Relaxed structures: I41/a CaZnF4(001) on Fm-3m SrO(100)

1 cell of CaZnF4(001) on 2 of SrO(100), with [010] along [001]; the film is strained by −1.7% and −1.7% in the plane and +1.7% along its normal. The learned potential PET-MAD placed the film on the substrate, for up to three pairs of terminations. DFT then relaxed up to 6 Å on each side of the interface, with the rest of the substrate held and the rest of the film rigid, and the same atoms of each slab alone.

The interface (7 Ca, 28 F, 14 O, 14 Sr and 7 Zn atoms), relaxed in r2SCAN+rVV10:
70
Lattice="3.6408 3.6408 0 -3.6408 3.6408 0 0 0 50.4" pbc="T T F"
Sr 0 0 7.222
Sr 0 3.641 7.222
O -1.822 5.457 7.293
O 1.819 5.457 7.293
O -0.001 0.001 9.774
Sr -1.82 1.822 9.772
Sr 1.821 1.822 9.772
O -0.001 3.642 9.774
Sr 0 0 12.354
O -1.82 1.82 12.354
O 1.82 1.82 12.354
Sr 0 3.641 12.354
O 0 0 14.928
Sr -1.82 1.82 14.928
Sr 1.82 1.82 14.928
O 0 3.641 14.928
Sr 0 0 17.503
O -1.82 1.82 17.503
O 1.82 1.82 17.503
Sr 0 3.641 17.503
Sr 1.815 1.84 20.076
O -3.613 3.639 20.102
O -0.017 3.648 20.061
Sr 1.821 5.45 20.067
O 1.871 5.366 22.489
Sr -3.625 3.639 22.646
Sr -0.067 3.655 22.641
O 1.842 1.943 22.763
F -1.939 3.611 24.485
Zn 1.713 1.884 24.827
F 0.832 3.636 24.843
Ca 1.762 5.439 25.636
F -0.432 5.961 26.017
F 0.239 1.419 26.198
F -1.626 3.276 27.326
F 1.506 4.108 27.422
Ca 3.59 3.673 28.131
Zn -0.078 3.644 28.373
F 0.254 1.996 29.247
F -0.373 5.329 29.209
F -2.132 3.437 29.995
F 2.055 3.876 29.995
Ca 1.783 1.836 31.019
Zn 1.783 5.478 31.02
F -0.256 2.107 32.044
F 0.18 5.202 32.042
F 2.001 3.383 32.773
F -2.077 3.927 32.769
Ca -0.038 3.656 33.795
Zn 3.604 3.656 33.795
F -0.312 1.617 34.818
F 0.235 5.696 34.819
F 1.508 3.437 35.548
F -1.586 3.876 35.547
Zn 1.783 1.837 36.573
Ca 1.783 5.477 36.572
F 0.18 1.561 37.594
F -0.256 5.747 37.597
F -1.659 3.368 38.346
F 1.583 3.938 38.339
Zn -0.037 3.664 39.322
Ca 3.601 3.659 39.382
F 0.279 2.064 40.318
F -0.371 5.26 40.318
F -2.151 3.425 41.211
F 2.054 3.894 41.202
Ca 1.773 1.839 42.078
Zn 1.774 5.478 42.287
F -0.183 1.98 43.122
F 0.088 5.341 43.121

The strained slab of I41/a CaZnF4(001) alone (7 Ca, 28 F and 7 Zn atoms), relaxed in r2SCAN+rVV10:
42
Lattice="3.6408 3.6408 0 -3.6408 3.6408 0 0 0 32" pbc="T T F"
F 1.643 3.555 6.675
F -1.719 3.833 6.672
Zn 1.788 1.873 7.516
Ca -1.853 1.873 7.716
F 0.2 1.596 8.595
F -0.265 5.799 8.591
F -1.635 3.374 9.477
F 1.565 4.021 9.481
Ca -0.034 0.056 10.417
Zn -0.035 3.695 10.47
F 0.251 2.079 11.455
F -0.322 5.315 11.451
F -2.128 3.475 12.201
F 2.059 3.914 12.2
Zn -1.853 1.874 13.226
Ca 1.788 1.874 13.225
F 0.185 5.24 14.247
F -0.251 2.144 14.25
F 2.005 3.421 14.979
F -2.072 3.964 14.975
Zn -0.032 0.053 16.001
Ca -0.033 3.693 16.001
F -0.308 1.655 17.024
F 0.24 5.734 17.025
F 1.513 3.475 17.754
F -1.581 3.914 17.753
Ca -1.853 1.874 18.777
Zn 1.788 1.874 18.779
F 0.185 1.599 19.8
F -0.251 5.785 19.803
F 1.588 3.975 20.545
F -1.654 3.406 20.552
Zn -0.032 3.701 21.528
Ca -0.035 0.056 21.588
F 0.284 2.102 22.524
F -0.366 5.297 22.524
F -2.147 3.462 23.416
F 2.058 3.932 23.407
Ca 1.778 1.876 24.284
Zn -1.862 1.875 24.493
F -0.178 2.018 25.328
F 0.092 5.378 25.327
